Relaxed structures: P61 In2Se3(10-10) on Fd-3m Ge(110)

1 cell of In2Se3(10-10) on 6 of Ge(110), with [1-210] along [1-1-2]; the film is strained by +1.5% and −3.8% in the plane and +1.6% along its normal. The learned potential PET-MAD placed the film on the substrate, for up to three pairs of terminations. DFT then relaxed up to 6 Å on each side of the interface, with the rest of the substrate held and the rest of the film rigid, and the same atoms of each slab alone.

The interface (132 Ge, 12 H, 48 In and 72 Se atoms), relaxed in r2SCAN+rVV10:
264
Lattice="4.0008 5.658 0 -16.0032 11.316 0 0 0 60.48" pbc="T T F"
H 0.011 1.942 6.627
H -6 5.136 6.624
H -1.999 5.136 6.624
H 2.002 5.136 6.624
H -7.991 7.6 6.627
H -3.99 7.6 6.627
H 0.011 7.6 6.627
H -14.002 10.793 6.624
H -10.001 10.793 6.624
H -6 10.793 6.624
H -11.992 13.258 6.627
H -7.991 13.258 6.627
Ge -3.997 2.852 7.869
Ge 0.004 2.852 7.869
Ge -1.997 4.229 7.869
Ge 2.004 4.229 7.869
Ge -11.999 8.509 7.869
Ge -7.998 8.509 7.869
Ge -3.997 8.509 7.869
Ge -9.998 9.887 7.869
Ge -5.997 9.887 7.869
Ge -1.997 9.887 7.869
Ge -11.999 14.168 7.869
Ge -9.998 15.545 7.869
Ge 0.004 1.418 9.84
Ge -5.998 5.659 9.841
Ge -1.997 5.659 9.841
Ge 2.004 5.659 9.841
Ge -7.998 7.076 9.84
Ge -3.997 7.076 9.84
Ge 0.004 7.076 9.84
Ge -13.999 11.317 9.841
Ge -9.999 11.317 9.841
Ge -5.998 11.317 9.841
Ge -11.998 12.734 9.84
Ge -7.998 12.734 9.84
Ge -3.999 2.829 11.843
Ge 0.002 2.829 11.843
Ge -5.999 4.246 11.843
Ge -1.998 4.246 11.843
Ge 2.003 4.246 11.843
Ge -12.001 8.487 11.843
Ge -8 8.487 11.843
Ge -3.999 8.487 11.843
Ge -14 9.904 11.843
Ge -9.999 9.904 11.843
Ge -5.999 9.904 11.843
Ge -12.001 14.145 11.843
Ge 0 1.415 13.844
Ge -6.001 5.658 13.844
Ge -2 5.658 13.844
Ge 2 5.658 13.844
Ge -8.002 7.072 13.844
Ge -4.001 7.072 13.844
Ge 0 7.072 13.844
Ge -14.003 11.316 13.844
Ge -10.002 11.316 13.844
Ge -6.001 11.316 13.844
Ge -12.002 12.73 13.844
Ge -8.002 12.73 13.844
Ge -4.001 2.829 15.844
Ge 0 2.829 15.844
Ge -6.001 4.244 15.844
Ge -2 4.244 15.844
Ge 2 4.244 15.844
Ge -12.002 8.487 15.844
Ge -8.002 8.487 15.844
Ge -4.001 8.487 15.844
Ge -14.003 9.902 15.844
Ge -10.002 9.902 15.844
Ge -6.001 9.902 15.844
Ge -12.002 14.145 15.844
Ge 0 1.415 17.844
Ge -6.001 5.658 17.844
Ge -2 5.658 17.844
Ge 2 5.658 17.844
Ge -8.002 7.072 17.844
Ge -4.001 7.072 17.844
Ge 0 7.072 17.844
Ge -14.003 11.316 17.844
Ge -10.002 11.316 17.844
Ge -6.001 11.316 17.844
Ge -12.002 12.73 17.844
Ge -8.002 12.73 17.844
Ge -4.001 2.829 19.845
Ge 0 2.829 19.845
Ge -6.001 4.244 19.845
Ge -2 4.244 19.845
Ge 2 4.244 19.845
Ge -12.002 8.487 19.845
Ge -8.002 8.487 19.845
Ge -4.001 8.487 19.845
Ge -14.003 9.902 19.845
Ge -10.002 9.902 19.845
Ge -6.001 9.902 19.845
Ge -12.002 14.145 19.845
Ge 0 1.415 21.845
Ge -6.001 5.658 21.845
Ge -2 5.658 21.845
Ge 2 5.658 21.845
Ge -8.002 7.072 21.845
Ge -4.001 7.072 21.845
Ge 0 7.072 21.845
Ge -14.003 11.316 21.845
Ge -10.002 11.316 21.845
Ge -6.001 11.316 21.845
Ge -12.002 12.73 21.845
Ge -8.002 12.73 21.845
Ge -3.981 2.82 23.822
Ge -1.966 4.224 23.831
Ge 2.02 4.257 23.843
Ge -4.031 8.47 23.842
Ge -2.004 9.855 23.804
Ge -11.978 14.17 23.823
Ge 0.033 2.813 23.86
Ge -8.073 8.448 23.857
Ge -11.995 8.504 23.872
Ge -13.989 9.944 23.877
Ge -10.009 9.947 23.859
Ge -6.063 9.863 23.886
Ge -6.048 5.635 25.763
Ge -1.949 5.612 25.845
Ge 2.095 5.685 25.85
Ge -8.114 6.925 25.793
Ge -3.992 6.974 25.777
Ge 0.048 7.035 25.778
Ge -9.992 11.441 25.804
Ge -12.036 12.791 25.835
Ge 0.076 1.507 25.927
Ge -14.002 11.308 25.921
Ge -6.145 11.223 25.958
Ge -8.005 12.856 25.969
Ge -2.004 9.741 27.626
Ge -3.937 2.828 27.727
Ge -1.787 4.043 27.741
Ge 1.951 4.118 27.741
Ge -11.833 14.406 27.693
Ge -8.25 8.259 27.796
Ge -3.999 8.355 27.766
Ge -6.147 9.511 27.847
Ge -9.919 10.018 27.764
Ge -12.099 8.877 27.856
Ge 0.113 2.496 28.244
Ge -14.048 10.386 28.231
Se -11.848 12.706 29.476
Se -6.314 5.453 29.598
Se 2.268 5.838 29.618
In -3.96 6.736 29.778
In -0.053 7.016 29.837
In -9.425 11.523 29.882
Se -1.891 5.14 29.981
In -9.209 7.059 30.001
Se -7.797 13.599 30.114
Se -6.429 10.277 30.172
Se 0.963 2.903 31.568
In -0.369 0.656 31.825
Se -3.849 3.071 31.826
Se -14.255 10.424 31.783
In -12.721 12.639 31.922
In -5.923 4.885 32.218
In -6.393 8.537 32.222
Se -10.416 10.718 32.191
Se -8.264 6.796 32.417
Se -4.292 6.998 32.377
Se -1.346 5.28 33.772
In 1.292 3.931 33.941
Se -7.993 13.681 33.98
Se 2.428 6.261 34.113
In -0.165 7.55 34.077
Se -2.763 9.163 34.235
In -8.9 11.249 34.171
In -10.254 15.04 34.161
Se -6.529 10.062 34.291
Se -12.377 13.593 34.33
Se -5.024 7.011 36.052
Se 0.397 2.913 36.193
In -1.64 4.579 36.217
Se -9.18 6.819 36.234
Se -13.422 10.754 36.189
In -5.672 4.549 36.279
Se -3.607 2.908 36.44
In -7.39 8.69 36.431
In -11.315 8.832 36.407
Se -9.488 10.652 36.628
Se 3.081 5.841 37.917
Se -12.189 13.403 38.128
Se -1.616 6.212 38.195
In 1.724 3.689 38.281
In -10.612 15.504 38.31
In -4.172 7.62 38.443
In -4.952 11.239 38.467
Se -2.728 9.812 38.625
Se -8.441 13.552 38.562
Se -6.524 9.239 38.823
Se -3.26 2.512 40.119
In -0.706 1.202 40.305
In -2.144 4.838 40.343
Se -9.978 10.864 40.306
Se 0.467 3.506 40.508
Se -8.639 7.095 40.549
In -10.901 8.453 40.534
In -12.216 12.257 40.469
Se -4.666 6.196 40.557
Se -14.339 10.853 40.701
Se -3.024 9.84 42.391
Se 2.397 5.742 42.532
Se -11.422 13.583 42.528
In -3.671 7.378 42.618
In 0.36 7.408 42.556
Se -7.179 9.648 42.573
In -9.315 11.661 42.746
Se -1.607 5.737 42.779
In -5.39 11.519 42.769
Se -7.487 13.481 42.966
Se 1.081 3.012 44.256
Se -3.616 3.383 44.534
Se -14.19 10.574 44.467
In -0.276 0.86 44.62
In -12.612 12.675 44.649
In -6.172 4.791 44.781
In -6.953 8.41 44.806
Se -10.442 10.723 44.901
Se -4.728 6.983 44.964
Se -8.524 6.41 45.161
Se -1.26 5.341 46.457
In 1.294 4.031 46.643
Se -7.977 13.694 46.644
In -0.143 7.668 46.682
Se 2.467 6.335 46.846
In -10.215 15.086 46.808
Se -2.665 9.025 46.896
Se -6.639 9.924 46.888
In -8.9 11.282 46.873
Se -12.339 13.682 47.04
In -1.683 4.548 48.847
Se -5.035 6.986 48.799
Se -13.377 10.777 48.827
Se 0.436 2.945 48.874
In -5.736 4.528 49.004
Se -9.242 6.819 49.01
Se -3.641 2.878 49.129
In -7.345 8.619 49.118
In -11.268 8.824 49.065
Se -9.466 10.678 49.321
Se 3.21 5.929 50.331
Se -12.266 13.479 50.734
Se -1.573 6.108 50.822
In 1.68 3.967 50.9
In -10.636 15.541 50.916
In -4.241 7.542 51.266
Se -2.8 9.781 51.328
In -5.011 11.247 51.292
Se -8.406 13.778 51.332
Se -6.577 9.181 51.536
In -0.58 1.478 52.654
In -2.526 4.589 52.719
In -10.422 8.765 52.837
In -12.289 11.999 52.796
Se 0.567 3.756 53.152
Se -2.939 2.15 53.349
Se -14.585 10.975 53.364
Se -4.329 6.235 53.459
Se -8.933 6.903 53.503
Se -10.21 11.09 53.844

The strained slab of P61 In2Se3(10-10) alone (48 In and 72 Se atoms), relaxed in r2SCAN+rVV10:
120
Lattice="4.0008 5.658 0 -16.0032 11.316 0 0 0 38.4" pbc="T T F"
Se -2.286 6.182 6.858
Se -7.027 12.977 7.096
Se 2.131 6.009 7.315
Se -6.446 8.884 7.426
Se -2.933 10.247 7.389
Se -11.305 13.29 7.526
In -0.131 6.944 7.912
In -3.977 7.832 7.878
In -5.351 11.264 8
In -9.144 12.198 8.211
Se 0.901 3.094 9.211
In -0.52 0.874 9.428
Se -14.28 10.672 9.436
Se -3.74 3.309 9.462
In -12.881 12.918 9.487
Se -9.602 10.153 9.705
In -6.073 4.899 9.867
In -7.16 8.398 9.906
Se -4.695 7.051 10.261
Se -8.567 6.303 10.39
Se -1.298 5.329 11.445
In 1.245 4.035 11.639
Se -8.051 13.701 11.591
In -0.174 7.672 11.69
Se 2.438 6.339 11.789
In -10.304 15.145 11.76
Se -2.666 9.024 11.898
In -8.754 11.22 11.903
Se -12.367 13.626 11.947
Se -6.496 9.869 11.985
Se -5.044 6.987 13.726
Se 0.377 2.889 13.867
In -1.66 4.554 13.891
Se -9.199 6.794 13.908
Se -13.442 10.73 13.863
In -5.692 4.525 13.952
Se -3.627 2.884 14.114
In -7.41 8.665 14.104
In -11.335 8.808 14.081
Se -9.508 10.627 14.301
Se 3.062 5.816 15.591
Se -12.209 13.378 15.802
Se -1.635 6.188 15.868
In 1.705 3.664 15.954
In -10.632 15.48 15.983
In -4.192 7.596 16.116
In -4.972 11.214 16.14
Se -8.461 13.528 16.235
Se -2.747 9.788 16.298
Se -6.544 9.214 16.496
Se -3.28 2.488 17.792
In -0.726 1.177 17.978
In -2.163 4.814 18.017
Se -9.997 10.84 17.979
In -12.236 12.233 18.143
Se 0.447 3.482 18.181
Se -4.686 6.171 18.231
Se -8.659 7.071 18.222
In -10.921 8.429 18.208
Se -14.359 10.828 18.375
Se -3.043 9.816 20.065
Se 2.377 5.718 20.206
In 0.34 7.384 20.229
Se -7.199 9.623 20.246
Se -11.441 13.559 20.201
In -3.691 7.354 20.291
In -5.409 11.494 20.443
In -9.334 11.637 20.419
Se -1.627 5.713 20.452
Se -7.507 13.456 20.64
Se 1.061 2.988 21.93
Se -14.21 10.549 22.14
Se -3.636 3.359 22.207
In -0.296 0.835 22.293
In -12.632 12.651 22.322
In -6.192 4.767 22.455
In -6.972 8.386 22.479
Se -4.748 6.959 22.637
Se -10.462 10.699 22.574
Se -8.544 6.385 22.835
Se -1.28 5.317 24.131
In 1.274 4.006 24.317
Se -7.997 13.669 24.318
In -0.163 7.643 24.355
Se 2.448 6.311 24.52
In -8.92 11.258 24.547
In -10.235 15.062 24.481
Se -2.685 9.001 24.57
Se -6.658 9.9 24.561
Se -12.358 13.657 24.713
Se 0.416 2.92 26.548
In -1.703 4.523 26.52
Se -5.055 6.962 26.473
Se -13.396 10.753 26.5
In -5.756 4.503 26.678
Se -9.262 6.794 26.683
In -11.287 8.8 26.739
Se -3.661 2.854 26.802
In -7.364 8.595 26.791
Se -9.485 10.654 26.994
Se 3.19 5.905 28.005
Se -12.286 13.454 28.407
Se -1.593 6.083 28.496
In 1.66 3.943 28.573
In -10.656 15.517 28.59
In -4.261 7.518 28.94
Se -2.82 9.757 29.002
In -5.031 11.222 28.966
Se -8.426 13.754 29.005
Se -6.597 9.156 29.209
In -0.6 1.454 30.328
In -2.546 4.564 30.393
In -10.441 8.741 30.51
In -12.308 11.975 30.47
Se 0.547 3.732 30.826
Se -2.959 2.125 31.023
Se -14.605 10.951 31.037
Se -4.349 6.211 31.133
Se -8.953 6.878 31.177
Se -10.229 11.065 31.517

The interface (132 Ge, 12 H, 48 In and 72 Se atoms), relaxed in r2SCAN+rVV10:
264
Lattice="4.0008 5.658 0 -16.0032 11.316 0 0 0 64" pbc="T T F"
H 0.011 1.942 7.609
H -6 5.136 7.606
H -1.999 5.136 7.606
H 2.002 5.136 7.606
H -7.991 7.6 7.609
H -3.99 7.6 7.609
H 0.011 7.6 7.609
H -14.002 10.793 7.606
H -10.001 10.793 7.606
H -6 10.793 7.606
H -11.992 13.258 7.609
H -7.991 13.258 7.609
Ge -3.997 2.852 8.851
Ge 0.004 2.852 8.851
Ge -1.997 4.229 8.851
Ge 2.004 4.229 8.851
Ge -11.999 8.509 8.851
Ge -7.998 8.509 8.851
Ge -3.997 8.509 8.851
Ge -9.998 9.887 8.851
Ge -5.997 9.887 8.851
Ge -1.997 9.887 8.851
Ge -11.999 14.168 8.851
Ge -9.998 15.545 8.851
Ge 0.004 1.418 10.822
Ge -5.998 5.659 10.823
Ge -1.997 5.659 10.823
Ge 2.004 5.659 10.823
Ge -7.998 7.076 10.822
Ge -3.997 7.076 10.822
Ge 0.004 7.076 10.822
Ge -13.999 11.317 10.823
Ge -9.999 11.317 10.823
Ge -5.998 11.317 10.823
Ge -11.998 12.734 10.822
Ge -7.998 12.734 10.822
Ge -3.999 2.829 12.825
Ge 0.002 2.829 12.825
Ge -5.999 4.246 12.825
Ge -1.998 4.246 12.825
Ge 2.003 4.246 12.825
Ge -12.001 8.487 12.825
Ge -8 8.487 12.825
Ge -3.999 8.487 12.825
Ge -14 9.904 12.825
Ge -9.999 9.904 12.825
Ge -5.999 9.904 12.825
Ge -12.001 14.145 12.825
Ge 0 1.415 14.825
Ge -6.001 5.658 14.825
Ge -2 5.658 14.825
Ge 2 5.658 14.825
Ge -8.002 7.072 14.825
Ge -4.001 7.072 14.825
Ge 0 7.072 14.825
Ge -14.003 11.316 14.825
Ge -10.002 11.316 14.825
Ge -6.001 11.316 14.825
Ge -12.002 12.73 14.825
Ge -8.002 12.73 14.825
Ge -4.001 2.829 16.826
Ge 0 2.829 16.826
Ge -6.001 4.244 16.826
Ge -2 4.244 16.826
Ge 2 4.244 16.826
Ge -12.002 8.487 16.826
Ge -8.002 8.487 16.826
Ge -4.001 8.487 16.826
Ge -14.003 9.902 16.826
Ge -10.002 9.902 16.826
Ge -6.001 9.902 16.826
Ge -12.002 14.145 16.826
Ge 0 1.415 18.826
Ge -6.001 5.658 18.826
Ge -2 5.658 18.826
Ge 2 5.658 18.826
Ge -8.002 7.072 18.826
Ge -4.001 7.072 18.826
Ge 0 7.072 18.826
Ge -14.003 11.316 18.826
Ge -10.002 11.316 18.826
Ge -6.001 11.316 18.826
Ge -12.002 12.73 18.826
Ge -8.002 12.73 18.826
Ge -4.001 2.829 20.827
Ge 0 2.829 20.827
Ge -6.001 4.244 20.827
Ge -2 4.244 20.827
Ge 2 4.244 20.827
Ge -12.002 8.487 20.827
Ge -8.002 8.487 20.827
Ge -4.001 8.487 20.827
Ge -14.003 9.902 20.827
Ge -10.002 9.902 20.827
Ge -6.001 9.902 20.827
Ge -12.002 14.145 20.827
Ge 0 1.415 22.827
Ge -6.001 5.658 22.827
Ge -2 5.658 22.827
Ge 2 5.658 22.827
Ge -8.002 7.072 22.827
Ge -4.001 7.072 22.827
Ge 0 7.072 22.827
Ge -14.003 11.316 22.827
Ge -10.002 11.316 22.827
Ge -6.001 11.316 22.827
Ge -12.002 12.73 22.827
Ge -8.002 12.73 22.827
Ge -1.979 4.233 24.839
Ge 2.002 4.243 24.833
Ge -12.022 8.507 24.836
Ge -8.031 8.49 24.811
Ge -4.003 8.495 24.797
Ge -14.024 9.917 24.839
Ge -6.026 9.893 24.81
Ge -1.971 9.859 24.763
Ge -12.012 14.129 24.845
Ge 0.012 2.798 24.864
Ge 0.026 8.441 24.881
Ge -10.017 9.928 24.851
Ge -5.977 5.605 26.719
Ge -8.021 6.94 26.709
Ge -3.998 7.028 26.735
Ge -6.111 11.371 26.748
Ge -9.981 11.389 26.844
Ge 0.021 1.453 26.929
Ge -1.966 5.658 26.872
Ge 2.03 5.651 26.87
Ge -13.992 11.319 26.883
Ge -12.003 12.773 26.888
Ge -8.041 12.892 26.927
Ge 0.053 7.089 26.961
Ge 2.001 3.785 28.434
Ge -2.002 3.833 28.494
Ge -8.075 8.519 28.528
Ge -10.027 15.108 28.461
Ge -4.029 8.597 28.578
Ge -1.891 9.767 28.609
Ge -6.064 9.918 28.685
Ge -10.13 9.865 28.779
Ge -0.001 2.567 29.224
Ge 0.003 8.255 29.22
Ge -12.014 13.836 29.191
Ge -8.013 13.927 29.267
Se -3.754 7.139 30.468
In -5.973 5.687 30.626
Se -7.855 7.542 30.875
Se -9.465 10.829 31.023
In -6.929 10.221 31.099
Se -1.248 1.389 32.45
Se -1.327 6.193 32.683
Se -11.572 8.552 32.715
Se -11.907 14.169 32.65
In 0.466 8.107 32.802
In -3.192 8.258 32.8
In -9.809 12.81 32.815
Se -5.434 4.495 32.879
In -9.455 7.074 33.077
Se -5.555 10.183 33.236
Se 1.206 3.669 34.76
In -0.813 2.049 34.903
Se -4.352 7.239 34.905
Se -13.608 10.988 34.909
Se -8.363 8.329 34.967
In -2.175 5.682 35.066
In -11.155 9.681 35.133
In -12.443 13.379 35.052
Se -9.833 11.892 35.234
Se -3.12 3.322 35.318
Se -6.547 5.165 36.617
Se -6.33 10.262 36.828
Se -0.63 6.519 36.895
In -8.875 6.792 37.01
In -4.123 8.826 36.981
In 1.549 4.578 37.142
In -14.783 10.707 37.167
Se -0.866 1.012 37.325
Se -11.439 8.188 37.262
Se -12.144 14.216 37.522
Se -3.57 3.735 38.819
In -1.749 5.563 39.043
In -5.657 5.706 39.005
Se -9.46 11.502 39.005
Se -3.876 7.58 39.208
In -11.426 9.827 39.234
In -7.401 9.856 39.169
Se -13.46 11.507 39.249
Se 0.371 3.637 39.257
Se -8.017 7.386 39.401
Se -0.741 0.742 41.091
Se -2.411 10.145 41.232
Se -6.416 11.046 41.228
In -4.162 3.122 41.255
In 1.154 4.969 41.318
Se -11.54 13.734 41.273
In -8.93 12.392 41.446
Se -1.081 6.369 41.479
In -14.373 10.387 41.469
Se -11.824 9.063 41.666
Se -4.547 7.994 42.956
Se -2.631 3.69 43.233
Se -8.33 7.433 43.167
In -6.123 5.997 43.32
In -6.875 9.621 43.348
In -0.451 1.749 43.481
In -12.783 13.536 43.505
Se -9.439 11.017 43.6
Se 1.134 3.841 43.663
Se -14.144 11.387 43.861
Se -1.57 6.564 45.157
In -3.657 8.535 45.343
Se -11.46 8.673 45.344
In -3.75 2.734 45.382
Se -5.877 4.751 45.546
In -9.402 7.027 45.508
Se 2.371 6.466 45.596
In -9.425 12.656 45.573
Se -11.46 14.336 45.587
Se -6.017 10.215 45.74
Se 1.259 3.571 47.43
In -2.162 5.951 47.594
Se -4.411 7.316 47.571
Se -8.416 8.217 47.566
Se -13.54 10.905 47.611
In -0.846 2.14 47.656
Se -3.081 3.539 47.817
In -10.931 9.563 47.784
In -12.373 13.216 47.808
Se -9.824 11.893 48.005
Se -6.547 5.165 49.295
Se -6.33 10.262 49.505
Se -0.63 6.519 49.572
In -8.875 6.792 49.687
In -4.123 8.826 49.658
In 1.549 4.578 49.82
In -14.783 10.707 49.844
Se -11.439 8.188 49.939
Se -0.866 1.012 50.002
Se -12.144 14.216 50.2
Se -9.33 11.563 51.516
Se -3.526 3.641 51.568
In -1.967 5.68 51.645
Se 0.346 3.55 51.847
In -5.71 5.521 51.764
In -11.275 9.91 51.844
Se -4.008 7.56 51.864
In -7.299 9.759 51.875
Se -13.428 11.449 51.94
Se -8.163 7.367 52.09
Se 3.323 6.126 53.36
In 1.005 5.111 53.728
In -8.276 12.349 53.781
In -10.429 15.821 54.032
In -4.227 3.255 54.077
Se -1.178 6.4 54.051
Se -6.233 4.818 54.159
Se -6.555 10.598 54.202
Se -11.154 13.316 54.223
Se -11.758 9.156 54.312
In -0.658 1.87 55.536
In -13.205 13.374 55.6
Se 1.117 3.875 56.087
Se -2.777 2.985 56.242
Se -14.58 11.382 56.413

The strained slab of P61 In2Se3(10-10) alone (48 In and 72 Se atoms), relaxed in r2SCAN+rVV10:
120
Lattice="4.0008 5.658 0 -16.0032 11.316 0 0 0 40.32" pbc="T T F"
Se -4.708 8.408 7.169
Se -8.816 11.394 7.336
Se -8.378 7.419 7.488
In -6.108 6.428 7.975
In -7.079 9.751 8.056
Se -1.64 6.477 9.244
Se -5.359 4.509 9.335
Se -1.245 1.109 9.378
Se -11.741 14.004 9.385
Se -11.551 8.735 9.522
In -3.49 8.667 9.547
In -9.598 12.639 9.489
In 0.511 7.763 9.798
In -9.59 7.119 9.853
Se -5.757 10.247 10.225
Se 1.232 3.73 11.475
Se -4.38 7.295 11.623
In -0.72 2.099 11.701
In -2.202 5.791 11.718
Se -8.312 8.258 11.717
Se -13.594 11.042 11.69
In -12.22 13.332 11.794
In -11.162 9.734 11.924
Se -9.728 11.876 12.001
Se -3.105 3.396 12.05
Se -6.564 5.167 13.361
Se -0.648 6.521 13.639
Se -6.347 10.264 13.572
In -4.14 8.829 13.725
In -8.892 6.794 13.753
In 1.532 4.58 13.886
In -14.8 10.709 13.91
Se -11.456 8.19 14.005
Se -0.884 1.014 14.068
Se -12.161 14.218 14.266
Se -3.588 3.737 15.562
In -5.675 5.708 15.748
Se -9.477 11.504 15.749
In -1.767 5.565 15.787
In -7.418 9.858 15.913
Se 0.354 3.64 16.001
Se -3.893 7.582 15.951
In -11.443 9.83 15.978
Se -13.477 11.509 15.992
Se -8.035 7.388 16.145
Se -0.758 0.745 17.835
In -4.18 3.124 17.999
Se -2.428 10.148 17.976
Se -6.433 11.049 17.971
Se -11.557 13.737 18.016
In 1.137 4.971 18.061
Se -1.098 6.371 18.222
In -14.391 10.389 18.213
In -8.947 12.394 18.189
Se -11.842 9.066 18.41
Se -4.564 7.996 19.7
Se -8.348 7.435 19.91
Se -2.648 3.692 19.977
In -6.141 6 20.063
In -6.892 9.623 20.092
In -0.469 1.751 20.225
In -12.8 13.538 20.249
Se -9.456 11.019 20.344
Se 1.117 3.844 20.407
Se -14.162 11.389 20.605
Se -1.587 6.566 21.901
In -3.767 2.736 22.125
In -3.674 8.537 22.087
Se -11.478 8.675 22.088
Se -5.894 4.753 22.29
Se 2.354 6.469 22.34
In -9.419 7.029 22.251
In -9.443 12.659 22.316
Se -11.477 14.338 22.331
Se -6.034 10.217 22.483
Se 1.242 3.574 24.173
In -2.179 5.953 24.338
Se -4.429 7.319 24.314
Se -8.433 8.22 24.31
In -0.864 2.142 24.4
Se -13.558 10.908 24.355
In -10.948 9.565 24.528
Se -3.099 3.542 24.561
In -12.39 13.218 24.552
Se -9.841 11.895 24.748
Se -6.564 5.167 26.038
Se -6.347 10.264 26.249
Se -0.648 6.521 26.316
In -8.892 6.794 26.431
In -4.14 8.829 26.402
In 1.532 4.58 26.563
In -14.8 10.709 26.588
Se -0.884 1.014 26.746
Se -11.456 8.19 26.683
Se -12.161 14.218 26.943
Se -3.544 3.643 28.311
Se -9.347 11.565 28.259
In -1.984 5.682 28.389
In -5.727 5.523 28.508
Se 0.329 3.553 28.591
Se -4.025 7.563 28.608
In -7.316 9.761 28.619
In -11.292 9.912 28.588
Se -13.446 11.451 28.683
Se -8.18 7.369 28.833
Se 3.305 6.128 30.104
In 0.988 5.113 30.472
In -8.293 12.351 30.525
In -4.244 3.258 30.821
Se -1.195 6.402 30.795
In -10.446 15.823 30.775
Se -6.25 4.82 30.903
Se -6.572 10.6 30.945
Se -11.171 13.318 30.966
Se -11.775 9.158 31.056
In -0.675 1.873 32.28
In -13.222 13.377 32.344
Se 1.1 3.877 32.831
Se -2.794 2.987 32.986
Se -14.597 11.385 33.157
